Relaxed structures from a DFT study of one H2O molecule in organosilicate glass (SiCOH) with CH2 as a quarter of its bridges (modelled as Si32C16O48H32)

They can include metastable forms, forms that only their symmetry keeps from distorting, and reference structures, such as a clean host or a free molecule. Many lattices were held, and may come from another functional. Learned potentials proposed many of the starting structures, and made any amorphous part.

A cell of the film with one added H2O (16 C, 34 H, 49 O and 32 Si atoms), relaxed in r2SCAN+rVV10:
131
Lattice="12.4767 0.0585 -0.1955 0.0595 11.8126 0.023 -0.1961 0.0232 11.8297" pbc="T T T"
Si 1.951 10.854 0.102
H 2.34 3.843 0.151
C 2.338 2.782 0.431
C 10.312 0.269 0.514
H 7.689 8.514 0.522
H 1.282 2.513 0.591
O 0.474 11.173 0.617
Si 6.701 6.266 0.68
H 9.408 11.592 0.738
H 10.185 1.32 0.804
H 8.901 7.309 0.939
H 7.395 3.906 0.959
H 2.462 5.894 1.005
O 5.174 6.761 1.105
C 7.875 7.641 1.165
O 5.275 11.836 1.227
O 2.922 10.671 1.383
Si 11.744 11.29 1.498
C 7.141 4.721 1.647
O 4.726 3.238 1.945
O 11.378 9.746 1.93
H 11.937 5.117 1.996
C 2.506 6.26 2.038
Si 3.204 2.68 2.064
H 1.936 7.2 2.055
Si 4.005 11.545 2.202
H 8.03 4.914 2.263
Si 4.27 6.65 2.465
O 3.273 1.142 2.619
Si 5.796 4.164 2.763
Si 7.855 8.241 2.918
C 12.258 0.442 2.958
H 0.857 0.564 3.026
H 11.783 1.432 2.954
C 12.329 4.989 3.014
O 2.348 3.57 3.116
Si 1.725 5.087 3.248
O 6.641 9.296 3.171
H 12.108 3.951 3.308
O 4.961 5.448 3.347
O 4.322 8.029 3.328
O 9.251 8.98 3.277
Si 10.86 9.082 3.321
O 11.535 7.63 3.544
O 4.453 10.696 3.485
Si 5.172 9.292 3.859
O 6.423 3.312 3.991
O 7.635 7.047 4.016
H 9.029 1.963 4.083
Si 11.455 6.126 4.196
O 9.859 5.74 4.351
O 11.286 10.061 4.527
H 9.777 3.46 4.617
O 2.149 5.665 4.709
Si 12.051 11.499 4.659
C 9.117 2.65 4.942
Si 8.55 6.311 5.146
Si 7.421 3.34 5.274
O 11.022 0.68 5.476
O 5.251 9.243 5.481
H 1.566 10.191 5.539
H 1.806 0.122 5.634
C 1.119 11.149 5.833
C 12.189 6.003 5.902
C 7.536 5.027 5.985
H 6.525 5.445 6.085
Si 9.892 1.545 6.217
Si 1.525 5.529 6.21
O 9.079 7.341 6.299
O 6.262 11.553 6.267
O 6.687 2.347 6.37
H 1.421 3.047 6.37
H 12.017 6.97 6.394
H 11.592 5.27 6.464
O 8.662 0.597 6.734
H 3.032 3.715 6.657
Si 6.05 9.994 6.663
Si 7.085 0.893 6.95
C 1.964 3.847 6.892
O 7.507 9.33 6.852
H 7.937 4.925 7.005
O 2.26 6.653 7.13
H 5.002 7.156 7.282
O 10.6 2.244 7.519
Si 8.466 8.216 7.526
O 11.649 10.495 7.583
Si 0.639 11.154 7.601
H 5.648 3.1 7.834
H 5.089 5.474 7.834
O 0.435 0.898 8.033
O 5.231 9.903 8.066
C 4.894 6.501 8.162
O 9.685 8.892 8.324
O 6.74 0.95 8.537
Si 11.868 1.994 8.522
Si 3.089 6.612 8.545
O 7.602 7.292 8.537
O 5.099 3.459 8.55
H -0.093 7.494 8.611
O 1.663 10.338 8.569
Si 1.743 3.696 8.719
Si 11.076 9.562 8.792
O 0.135 3.358 8.972
H 4.947 2.707 9.142
O 2.805 8.051 9.256
O 2.517 2.421 9.403
Si 6.211 6.972 9.375
C -0.107 8.253 9.405
C 2.323 5.252 9.585
Si 1.569 9.041 9.556
Si 5.746 9.866 9.612
O 7.287 10.438 9.651
Si 7.49 0.226 9.779
O 9.022 0.618 9.754
O 11.433 1.361 9.96
H 1.47 5.717 10.102
H 12.125 7.799 10.148
O 5.764 8.36 10.145
O 10.848 10.529 10.088
H 3.045 4.973 10.364
Si 10.402 0.229 10.521
H 5.881 4.905 10.616
H 7.566 5.34 10.556
O 4.896 10.839 10.597
C 6.563 5.763 10.718
Si 2.771 1.789 10.859
O 2.153 0.3 10.979
O 4.395 1.618 10.973
O 1.768 9.517 11.093
O 6.805 0.688 11.18
Si 5.248 0.337 11.466

A cell of the film with one added H2O (16 C, 34 H, 49 O and 32 Si atoms), relaxed in r2SCAN+rVV10:
131
Lattice="12.4767 0.0585 -0.1955 0.0595 11.8126 0.023 -0.1961 0.0232 11.8297" pbc="T T T"
Si 1.978 10.887 0.033
H 2.295 3.847 0.113
C 2.343 2.787 0.387
C 10.329 0.252 0.478
H 7.691 8.527 0.495
H 1.302 2.475 0.557
O 0.519 11.212 0.597
H 10.198 1.308 0.75
Si 6.749 6.265 0.676
H 9.432 11.57 0.718
H 8.93 7.346 0.906
H 7.473 3.915 0.965
H 2.488 5.884 0.983
O 5.211 6.742 1.079
C 7.901 7.661 1.14
O 5.369 11.767 1.224
O 2.983 10.682 1.286
Si 11.775 11.301 1.463
C 7.193 4.726 1.648
O 4.756 3.259 1.881
O 11.42 9.75 1.879
Si 3.236 2.683 2.004
H 11.975 5.053 1.993
C 2.537 6.25 2.015
H 1.967 7.19 2.037
Si 4.051 11.531 2.149
H 8.063 4.929 2.286
Si 4.302 6.639 2.438
O 3.326 1.139 2.519
Si 5.823 4.158 2.728
C 12.254 0.454 2.933
H 11.747 1.427 2.937
Si 7.889 8.261 2.892
H 0.849 0.612 3.012
C 12.373 4.963 3.012
O 2.403 3.561 3.086
Si 1.768 5.071 3.229
O 9.284 9.008 3.233
O 6.668 9.305 3.157
H 12.166 3.932 3.341
O 4.996 5.441 3.325
O 4.358 8.019 3.298
Si 10.896 9.078 3.263
O 11.543 7.609 3.452
O 4.45 10.683 3.454
Si 5.193 9.29 3.83
O 6.416 3.281 3.957
O 7.687 7.056 3.981
H 9.049 1.939 4.054
Si 11.49 6.129 4.159
O 9.901 5.723 4.339
O 11.344 10.027 4.483
H 9.8 3.437 4.586
Si 12.069 11.488 4.627
O 2.197 5.656 4.687
C 9.133 2.631 4.909
Si 8.583 6.302 5.112
Si 7.434 3.32 5.234
H 4.36 2.125 5.329
O 11.006 0.63 5.451
O 5.268 9.244 5.453
H 1.607 10.219 5.482
H 1.808 0.159 5.601
H 4.342 0.641 5.632
O 3.765 1.42 5.619
C 1.141 11.164 5.789
C 7.552 5.017 5.928
C 12.244 6.108 5.862
H 6.539 5.434 6.017
Si 9.896 1.52 6.192
Si 1.559 5.556 6.185
O 6.682 2.335 6.311
H 12.15 7.132 6.25
O 9.099 7.325 6.277
O 6.253 11.548 6.269
H 1.458 3.059 6.356
H 11.614 5.478 6.506
Si 6.069 9.976 6.646
O 8.652 0.596 6.717
H 3.033 3.742 6.663
O 7.532 9.323 6.819
Si 7.076 0.911 6.942
C 1.963 3.877 6.888
H 7.941 4.909 6.952
O 2.33 6.662 7.102
H 5.054 6.906 7.259
O 10.625 2.215 7.487
Si 8.49 8.208 7.497
O 11.68 10.489 7.56
Si 0.674 11.146 7.554
O 0.472 0.884 8.011
H 5.094 5.305 7.978
O 5.24 9.857 8.039
C 4.916 6.366 8.21
O 9.712 8.875 8.296
O 6.75 0.966 8.527
Si 11.887 1.958 8.496
Si 3.101 6.601 8.545
O 7.61 7.283 8.5
H -0.057 7.484 8.548
O 1.708 10.315 8.498
Si 1.74 3.705 8.711
Si 11.11 9.544 8.759
O 0.152 3.317 8.979
O 2.861 8.054 9.238
C -0.065 8.233 9.349
O 2.627 2.495 9.373
Si 6.248 6.945 9.371
Si 1.605 9.038 9.506
C 2.256 5.287 9.573
Si 5.755 9.844 9.586
O 7.293 10.422 9.6
Si 7.504 0.209 9.743
O 9.044 0.57 9.708
O 11.446 1.323 9.928
H 1.362 5.774 9.992
H 12.175 7.771 10.091
O 5.779 8.334 10.118
O 10.88 10.491 10.069
H 2.902 5.046 10.426
Si 10.418 0.191 10.489
H 5.972 4.873 10.641
H 7.65 5.354 10.567
O 4.916 10.82 10.574
C 6.635 5.749 10.717
Si 2.817 1.806 10.82
O 2.148 0.33 10.888
O 4.416 1.588 11.036
O 1.766 9.542 11.036
O 6.842 0.656 11.158
Si 5.289 0.306 11.461

A cell of the film with one added H2O (16 C, 34 H, 49 O and 32 Si atoms), relaxed in r2SCAN+rVV10:
131
Lattice="12.4767 0.0585 -0.1955 0.0595 11.8126 0.023 -0.1961 0.0232 11.8297" pbc="T T T"
Si 1.908 10.926 0.088
H 2.219 3.869 0.19
C 10.271 0.294 0.525
C 2.264 2.806 0.458
H 1.223 2.498 0.636
H 7.556 8.585 0.571
Si 6.659 6.3 0.721
O 0.469 11.221 0.707
H 10.16 1.351 0.801
H 9.37 11.639 0.799
H 8.826 7.424 0.939
H 7.39 3.954 1.004
H 2.4 5.933 1.045
O 5.12 6.772 1.125
C 7.793 7.709 1.192
O 5.289 0.031 1.299
O 2.967 10.757 1.301
Si 11.689 11.335 1.532
C 7.114 4.766 1.689
O 4.684 3.294 1.935
H 11.895 5.101 2.045
O 11.322 9.785 1.952
Si 3.168 2.719 2.073
C 2.456 6.289 2.081
H 1.888 7.23 2.114
Si 4.002 11.583 2.218
H 7.988 4.965 2.322
H 7.138 0.417 2.44
Si 4.226 6.667 2.494
O 3.274 1.181 2.626
Si 5.758 4.191 2.783
O 7.897 0.241 3.018
C 12.14 0.503 3.003
H 11.579 1.446 3.01
Si 7.802 8.268 2.956
H 0.722 0.71 3.079
O 2.322 3.596 3.146
C 12.29 5.002 3.064
Si 1.685 5.106 3.288
O 9.199 9.004 3.309
Si 10.81 9.111 3.338
O 6.608 9.349 3.259
H 12.074 3.971 3.385
O 4.919 5.47 3.376
O 4.3 8.047 3.355
H 7.771 11.17 3.393
O 11.483 7.654 3.54
O 4.382 10.707 3.506
Si 5.114 9.319 3.911
O 6.375 3.321 3.993
O 7.58 7.062 4.032
H 8.961 1.966 4.136
Si 11.408 6.162 4.22
O 9.814 5.774 4.381
O 11.232 10.073 4.556
H 9.733 3.475 4.651
O 2.112 5.686 4.749
Si 11.969 11.528 4.692
C 9.066 2.672 4.978
Si 8.493 6.327 5.168
Si 7.363 3.344 5.289
O 10.944 0.673 5.546
O 5.171 9.275 5.531
H 1.499 10.22 5.537
H 1.737 0.151 5.641
C 1.054 11.176 5.84
C 12.149 6.089 5.928
C 7.473 5.043 5.99
H 6.461 5.46 6.082
Si 1.474 5.575 6.245
Si 9.815 1.566 6.257
O 9.008 7.368 6.318
O 6.18 11.581 6.326
O 6.604 2.374 6.37
H 1.34 3.092 6.427
H 12.014 7.085 6.371
H 11.534 5.404 6.529
H 2.953 3.746 6.68
Si 5.974 10.026 6.717
O 8.577 0.637 6.787
C 1.892 3.892 6.941
O 7.43 9.35 6.89
Si 6.996 0.947 6.989
H 7.865 4.934 7.012
O 2.233 6.687 7.165
H 4.969 6.963 7.307
Si 8.403 8.24 7.549
O 10.552 2.259 7.555
O 11.599 10.518 7.616
Si 0.589 11.173 7.611
H 5.017 5.354 8.008
O 0.403 0.917 8.054
O 5.152 9.915 8.119
C 4.834 6.412 8.253
O 9.631 8.904 8.344
H 12.342 7.569 8.422
O 6.666 0.999 8.581
Si 11.817 1.988 8.55
Si 3.021 6.635 8.599
O 7.537 7.306 8.557
O 1.626 10.345 8.554
Si 1.677 3.733 8.771
Si 11.025 9.573 8.815
O 0.093 3.342 9.039
C 12.33 8.325 9.218
O 2.777 8.085 9.295
O 2.571 2.527 9.432
Si 6.169 6.978 9.418
C 2.188 5.315 9.63
Si 1.524 9.072 9.566
Si 5.684 9.882 9.658
O 7.219 10.463 9.671
Si 7.431 0.253 9.795
O 8.971 0.614 9.762
O 11.386 1.342 9.978
H 1.292 5.799 10.048
O 10.796 10.52 10.123
H 12.092 7.811 10.157
O 5.707 8.366 10.172
Si 10.342 0.225 10.542
H 2.835 5.076 10.484
H 7.558 5.379 10.614
H 5.877 4.907 10.691
O 4.854 10.84 10.678
C 6.545 5.78 10.763
O 2.033 0.369 10.921
Si 2.73 1.832 10.882
O 4.323 1.6 11.118
O 1.694 9.578 11.095
O 6.771 0.706 11.213
Si 5.228 0.342 11.535

A cell of the film with one added H2O (16 C, 34 H, 49 O and 32 Si atoms), relaxed in r2SCAN+rVV10:
131
Lattice="12.0024 0.1335 0.069 0.1336 11.9619 -0.0575 0.0689 -0.0571 11.9627" pbc="T T T"
H 7.143 0.129 0.148
H 1.179 5.535 0.104
Si 3.182 9.65 0.083
C 4.692 8.638 0.408
H 4.293 7.609 0.491
O 10.424 10.042 0.458
O 5.281 2.773 0.592
C 8.219 11.774 0.551
H 8.72 0.708 0.689
O 2.283 9.83 1.437
O 6.347 5.022 1.458
Si 10.407 6.498 1.521
O 7.097 7.551 1.488
H 9.088 4.468 1.748
Si 5.911 8.663 1.782
Si 5.693 3.604 1.899
O 11.877 6.008 2.023
Si 10.44 9.591 2.005
O 10.22 7.997 2.105
O 6.618 10.089 2.1
C 9.068 5.46 2.217
Si 7.342 6.094 2.184
Si 7.884 11.108 2.236
O 11.86 10.016 2.63
O 6.782 2.744 2.713
Si 1.392 9.395 2.722
O 4.404 3.832 2.832
O 2.299 5.368 2.779
O 9.211 10.318 2.777
O 1.39 7.798 2.981
Si 0.963 6.237 3.108
O 5.156 8.167 3.153
H 9.283 5.318 3.286
O 7.421 0.282 3.396
H 4.268 11.763 3.698
Si 3.456 4.755 3.751
O 6.855 6.241 3.75
Si 7.165 1.788 3.962
H 9.174 3.12 4.03
O 1.961 10.151 4.022
Si 5.525 7.024 4.248
H 5.322 10.484 4.249
O 4.308 5.98 4.408
H 11.437 5.127 4.522
C 4.564 11.195 4.593
H 2.183 2.927 4.686
C 0.236 5.69 4.739
C 8.629 2.536 4.783
O 5.899 1.658 4.982
H 9.306 1.715 5.063
C 2.658 3.825 5.107
Si 3.063 10.291 5.185
H 11.756 6.666 5.321
O 5.824 7.713 5.687
O 3.433 8.796 5.723
Si 5.181 0.461 5.805
H 3.397 3.474 5.839
Si 1.34 4.812 5.956
H 9.708 5.6 5.986
H 7.981 5.91 6.137
Si 8.515 3.478 6.415
O 2.394 11.107 6.429
C 8.807 5.311 6.543
O 3.998 1.124 6.724
Si 4.674 8.324 6.652
O 6.395 11.764 6.791
O 0.51 3.804 6.948
O 1.986 5.983 6.876
H 11.066 0.286 7.011
H 6.124 3.639 7.111
O 9.802 2.874 7.233
H 9.511 11.863 7.29
Si 2.714 0.396 7.41
O 1.471 1.407 7.437
H 6.777 2.016 7.365
C 7.01 3.083 7.444
O 5.172 9.578 7.514
O 4.181 7.169 7.661
C 10.328 0.201 7.819
O 7.739 9.893 8.035
Si 6.316 10.633 7.968
Si 0.868 2.739 8.12
Si 2.675 6.751 8.096
H 11.406 6.18 8.248
Si 9.019 5.86 8.334
O 8.502 7.397 8.367
Si 10.098 1.914 8.508
O 1.808 8.051 8.483
O 10.216 9.384 8.532
H 1.207 10.591 8.484
O 3.222 11.833 8.834
Si 8.702 8.9 8.895
H 10.964 4.651 8.953
C 10.752 5.726 9.012
Si 10.85 10.834 8.981
O 11.562 2.461 9.052
O 1.989 3.35 9.102
Si 7.411 3.435 9.21
H 5.332 6.906 9.213
O 7.996 4.979 9.297
O 2.887 5.814 9.377
C 0.599 10.393 9.372
C 5.915 11.306 9.638
C 8.748 2.245 9.778
Si 1.177 8.708 9.845
H 6.481 0.17 9.884
H 6.638 6.415 9.866
O 5.971 7.119 9.911
H 8.302 1.286 10.063
O 6.053 3.358 10.12
H 0.902 11.13 10.126
Si 4.227 11.899 10.113
Si 2.342 4.519 10.178
H 6.204 10.513 10.34
O 10.002 11.36 10.291
O 12.059 7.812 10.478
O 4.199 1.49 10.589
Si 11.507 6.283 10.626
H 9.219 2.628 10.695
C 8.422 9.05 10.72
H 7.353 8.957 10.929
Si 4.809 2.906 11.046
O 3.608 3.99 11.05
O 2.352 8.778 10.967
C 0.868 4.995 11.157
H 8.875 8.161 11.183
H 5.314 8.522 11.422
O 3.617 11.041 11.363
H 0.374 4.076 11.509
Si 9.268 10.524 11.473
O 10.418 6.35 11.863

A cell of the film with one added H2O (16 C, 34 H, 49 O and 32 Si atoms), relaxed in r2SCAN+rVV10:
131
Lattice="12.0024 0.1335 0.069 0.1336 11.9619 -0.0575 0.0689 -0.0571 11.9627" pbc="T T T"
H 1.133 5.504 0.104
Si 3.197 9.632 0.073
H 7.168 0.153 0.151
C 4.737 8.631 0.347
H 4.373 7.588 0.385
O 10.422 10.019 0.449
O 5.276 2.778 0.604
C 8.241 11.789 0.555
H 8.751 0.715 0.695
O 2.341 9.796 1.45
O 6.368 5.021 1.459
Si 10.425 6.499 1.528
O 7.119 7.543 1.468
H 9.121 4.457 1.828
Si 5.938 8.658 1.754
Si 5.708 3.606 1.906
O 11.895 6.004 2.017
Si 10.459 9.586 2.004
O 10.234 7.996 2.118
O 6.641 10.085 2.074
C 9.089 5.469 2.249
Si 7.361 6.093 2.187
Si 7.903 11.112 2.235
O 11.894 10.018 2.584
O 6.803 2.738 2.704
Si 1.413 9.377 2.723
O 2.315 5.357 2.78
O 9.234 10.326 2.771
O 4.436 3.844 2.856
O 1.407 7.784 2.977
Si 0.975 6.223 3.115
O 5.151 8.167 3.106
H 9.302 5.379 3.325
O 7.427 0.276 3.4
O 6.857 6.265 3.744
H 4.25 11.744 3.688
Si 3.471 4.764 3.763
Si 7.171 1.786 3.961
H 9.183 3.113 4.044
O 1.971 10.148 4.015
Si 5.525 7.051 4.231
H 5.314 10.478 4.252
O 4.312 6.007 4.406
H 11.456 5.102 4.527
C 4.554 11.191 4.59
H 2.224 2.928 4.714
C 0.25 5.675 4.738
C 8.626 2.537 4.794
O 5.89 1.659 4.965
H 9.298 1.716 5.087
C 2.686 3.836 5.129
Si 3.052 10.289 5.191
H 11.783 6.668 5.311
O 5.826 7.771 5.653
Si 5.171 0.465 5.788
O 3.42 8.802 5.752
H 3.431 3.503 5.862
Si 1.352 4.819 5.962
H 9.659 5.645 6.005
H 7.923 5.905 6.151
O 11.864 8.628 6.316
Si 8.501 3.488 6.423
O 2.386 11.115 6.429
C 8.764 5.328 6.557
O 3.997 1.124 6.721
Si 4.68 8.326 6.659
H 0.66 8.365 6.783
O 6.392 11.759 6.764
O 2.006 5.981 6.894
H 11.055 0.277 6.999
O 0.515 3.816 6.956
H 11.169 8.815 6.97
H 6.109 3.625 7.115
O 9.794 2.887 7.238
H 6.771 2.002 7.35
H 9.499 11.869 7.288
Si 2.707 0.404 7.405
O 1.466 1.416 7.433
C 6.998 3.069 7.443
O 5.174 9.575 7.543
O 4.226 7.15 7.652
C 10.321 0.2 7.812
Si 6.305 10.657 7.962
Si 0.867 2.747 8.121
Si 2.734 6.732 8.103
O 7.73 9.917 8.051
H 11.341 6.239 8.232
Si 8.957 5.861 8.357
O 8.41 7.399 8.416
H 1.186 10.555 8.419
Si 10.093 1.918 8.505
O 1.86 8.051 8.468
O 10.19 9.373 8.527
O 3.208 11.844 8.833
H 10.933 4.687 8.899
Si 8.668 8.905 8.907
C 10.71 5.757 8.999
Si 10.847 10.833 8.969
O 11.558 2.465 9.05
O 1.996 3.348 9.103
Si 7.394 3.412 9.212
O 7.99 4.938 9.31
C 0.601 10.369 9.326
O 2.895 5.818 9.404
C 5.915 11.384 9.614
H 6.43 0.303 9.784
C 8.736 2.218 9.771
Si 1.194 8.694 9.828
H 8.304 1.25 10.047
O 6.032 3.306 10.118
H 0.923 11.122 10.056
Si 4.211 11.914 10.112
Si 2.337 4.516 10.184
O 10.012 11.345 10.286
O 12.07 7.798 10.435
H 6.276 10.665 10.358
O 4.141 1.492 10.634
Si 11.491 6.278 10.611
H 9.199 2.601 10.693
C 8.394 9.068 10.73
H 7.323 9.033 10.948
O 2.351 8.767 10.967
Si 4.789 2.901 11.062
O 3.599 3.997 11.069
C 0.843 4.979 11.14
H 8.811 8.168 11.202
O 3.63 11.018 11.348
H 5.364 8.614 11.363
H 0.343 4.054 11.467
Si 9.274 10.528 11.479
O 10.424 6.371 11.867

A cell of the film with one added H2O (16 C, 34 H, 49 O and 32 Si atoms), relaxed in r2SCAN+rVV10:
131
Lattice="12.0024 0.1335 0.069 0.1336 11.9619 -0.0575 0.0689 -0.0571 11.9627" pbc="T T T"
H 1.139 5.518 0.085
Si 3.197 9.638 0.091
H 7.184 0.166 0.167
C 4.736 8.627 0.344
H 4.37 7.585 0.385
O 10.419 10.015 0.444
O 5.247 2.775 0.624
C 8.256 11.787 0.561
H 8.775 0.706 0.705
O 6.362 5.01 1.468
Si 10.431 6.49 1.514
O 7.122 7.534 1.454
O 2.37 9.814 1.486
H 9.111 4.458 1.742
Si 5.944 8.651 1.744
Si 5.701 3.598 1.921
O 11.9 5.998 2.013
Si 10.465 9.574 1.994
O 10.236 7.986 2.109
O 6.654 10.077 2.066
C 9.09 5.45 2.209
Si 7.365 6.085 2.178
Si 7.913 11.103 2.238
O 11.897 10.015 2.57
O 6.801 2.719 2.702
Si 1.415 9.378 2.731
O 2.319 5.358 2.797
O 9.24 10.305 2.784
O 4.442 3.842 2.888
O 1.406 7.783 2.975
Si 0.974 6.222 3.116
O 5.165 8.166 3.101
H 9.311 5.313 3.278
O 7.44 0.263 3.41
O 6.876 6.269 3.738
H 4.196 11.794 3.694
Si 3.477 4.774 3.783
Si 7.174 1.777 3.965
O 1.933 10.139 4.047
H 9.167 3.128 4.052
Si 5.544 7.054 4.229
H 5.277 10.511 4.191
O 4.327 6.016 4.413
H 11.47 5.079 4.512
C 4.525 11.213 4.569
H 2.234 2.944 4.747
C 0.238 5.676 4.737
C 8.623 2.537 4.8
O 5.893 1.652 4.967
H 9.309 1.725 5.084
H 9.776 9.103 5.145
C 2.687 3.86 5.155
Si 3.048 10.29 5.193
H 11.71 6.651 5.276
O 5.852 7.778 5.648
O 10.481 8.623 5.601
O 3.448 8.807 5.73
Si 5.163 0.46 5.783
H 3.428 3.539 5.898
Si 1.337 4.836 5.976
H 9.608 5.668 5.997
H 7.875 5.886 6.179
Si 8.491 3.481 6.434
O 2.389 11.108 6.44
H 10.433 8.918 6.526
C 8.734 5.321 6.565
Si 4.691 8.318 6.649
O 3.999 1.119 6.728
O 6.382 11.733 6.745
O 1.959 6.002 6.916
H 11.057 0.288 6.994
O 0.504 3.811 6.952
H 6.102 3.601 7.139
O 9.79 2.884 7.246
H 9.498 11.879 7.279
Si 2.707 0.401 7.412
O 1.467 1.413 7.431
H 6.774 1.984 7.376
C 6.996 3.053 7.463
O 4.225 7.125 7.611
O 5.174 9.553 7.56
C 10.322 0.2 7.805
O 7.733 9.914 8.039
Si 6.301 10.646 7.958
Si 0.868 2.746 8.118
Si 2.731 6.749 8.102
H 11.33 6.252 8.218
Si 8.949 5.857 8.36
O 8.396 7.394 8.423
H 1.19 10.559 8.423
Si 10.096 1.916 8.511
O 1.91 8.079 8.504
O 10.191 9.368 8.49
O 3.208 11.843 8.841
H 10.936 4.694 8.879
Si 8.672 8.901 8.897
C 10.707 5.761 8.986
Si 10.847 10.823 8.955
O 11.563 2.461 9.052
O 1.999 3.35 9.094
Si 7.4 3.405 9.231
O 7.995 4.931 9.327
C 0.598 10.376 9.326
O 2.918 5.816 9.391
C 5.92 11.389 9.605
H 6.426 0.316 9.758
C 8.747 2.215 9.787
Si 1.197 8.705 9.834
H 8.319 1.248 10.07
O 6.045 3.297 10.147
H 0.905 11.134 10.056
Si 4.216 11.912 10.116
Si 2.345 4.522 10.17
O 10.007 11.331 10.272
O 12.063 7.806 10.418
H 6.296 10.683 10.355
O 4.145 1.489 10.638
Si 11.495 6.284 10.594
H 9.216 2.604 10.703
C 8.397 9.066 10.721
H 7.324 9.025 10.93
O 2.312 8.785 11.016
Si 4.786 2.898 11.073
O 3.599 3.995 11.064
C 0.85 4.989 11.122
H 8.812 8.164 11.192
H 5.355 8.61 11.355
O 3.642 11.016 11.355
H 0.351 4.064 11.452
Si 9.273 10.524 11.472
O 10.433 6.371 11.855

A cell of the film with one added H2O (16 C, 34 H, 49 O and 32 Si atoms), relaxed in r2SCAN+rVV10:
131
Lattice="12.0024 0.1335 0.069 0.1336 11.9619 -0.0575 0.0689 -0.0571 11.9627" pbc="T T T"
H 1.135 5.494 0.092
Si 3.2 9.629 0.072
H 7.183 0.166 0.157
C 4.736 8.626 0.345
H 4.37 7.585 0.386
O 10.429 10.016 0.443
C 8.254 11.795 0.56
H 8.767 0.718 0.706
O 5.188 2.764 0.65
O 6.385 4.994 1.424
H 2.806 0.335 1.521
Si 10.426 6.494 1.519
O 7.114 7.532 1.456
O 2.354 9.839 1.456
H 3.661 1.606 1.588
Si 5.943 8.656 1.749
H 9.114 4.461 1.763
Si 5.713 3.604 1.92
O 11.892 5.99 2.02
Si 10.462 9.581 1.994
O 3.088 1.037 2.124
O 10.244 7.99 2.116
O 6.654 10.079 2.063
C 9.086 5.458 2.22
Si 7.357 6.079 2.168
Si 7.911 11.11 2.236
O 11.896 10.012 2.585
O 6.807 2.714 2.689
Si 1.42 9.384 2.716
O 2.316 5.348 2.784
O 9.239 10.317 2.769
O 4.47 3.873 2.894
O 1.416 7.784 2.938
Si 0.983 6.225 3.1
O 5.159 8.167 3.102
H 9.301 5.329 3.29
O 7.439 0.266 3.411
O 6.837 6.236 3.721
H 4.212 11.792 3.702
Si 3.471 4.771 3.781
Si 7.169 1.778 3.965
O 1.952 10.12 4.038
H 9.154 3.146 4.064
Si 5.524 7.047 4.227
H 5.302 10.504 4.207
O 4.291 6.029 4.421
H 11.441 5.162 4.544
C 4.544 11.204 4.576
H 2.223 2.934 4.691
C 0.258 5.712 4.745
C 8.611 2.547 4.806
O 5.89 1.659 4.968
H 9.302 1.737 5.085
C 2.675 3.836 5.13
Si 3.066 10.291 5.187
H 11.799 6.702 5.324
O 5.849 7.762 5.647
O 3.45 8.804 5.734
Si 5.166 0.459 5.782
H 3.413 3.493 5.868
Si 1.35 4.82 5.968
H 9.622 5.633 6.019
H 7.888 5.892 6.18
Si 8.478 3.476 6.448
O 2.39 11.106 6.43
C 8.733 5.318 6.582
O 3.999 1.12 6.726
Si 4.697 8.319 6.65
O 6.39 11.753 6.757
O 0.498 3.81 6.942
O 1.993 5.974 6.907
H 11.064 0.278 7.003
H 6.094 3.615 7.167
O 9.778 2.877 7.252
H 9.507 11.863 7.28
Si 2.705 0.401 7.4
O 1.464 1.413 7.426
H 6.751 1.99 7.392
C 6.984 3.056 7.484
O 5.188 9.56 7.547
O 4.228 7.139 7.63
C 10.326 0.19 7.811
Si 6.312 10.652 7.956
Si 0.863 2.745 8.11
Si 2.733 6.746 8.099
O 7.741 9.922 8.052
H 11.326 6.262 8.23
Si 8.944 5.861 8.378
O 8.388 7.395 8.439
H 1.199 10.568 8.441
Si 10.095 1.905 8.513
O 1.881 8.063 8.483
O 10.199 9.356 8.541
O 3.204 11.846 8.835
H 10.936 4.696 8.882
Si 8.677 8.905 8.91
O 11.561 2.462 9.047
C 10.705 5.764 8.995
Si 10.847 10.813 8.964
O 1.996 3.356 9.081
Si 7.407 3.401 9.249
O 7.996 4.928 9.346
C 0.602 10.373 9.338
O 2.908 5.823 9.398
C 5.914 11.384 9.608
H 6.425 0.307 9.775
C 8.751 2.207 9.795
Si 1.194 8.696 9.824
H 8.319 1.24 10.073
H 0.904 11.122 10.079
Si 4.212 11.911 10.106
O 6.063 3.288 10.186
Si 2.337 4.522 10.165
O 10.017 11.346 10.283
O 12.076 7.797 10.441
H 6.281 10.67 10.354
O 4.138 1.485 10.648
Si 11.495 6.28 10.604
H 9.225 2.587 10.712
C 8.389 9.076 10.734
H 7.317 9.046 10.948
O 2.337 8.772 10.985
Si 4.779 2.898 11.074
O 3.597 3.996 11.052
C 0.843 4.975 11.126
H 8.801 8.175 11.209
H 0.346 4.047 11.446
H 5.36 8.605 11.359
O 3.629 11.026 11.357
Si 9.278 10.533 11.475
O 10.429 6.369 11.861
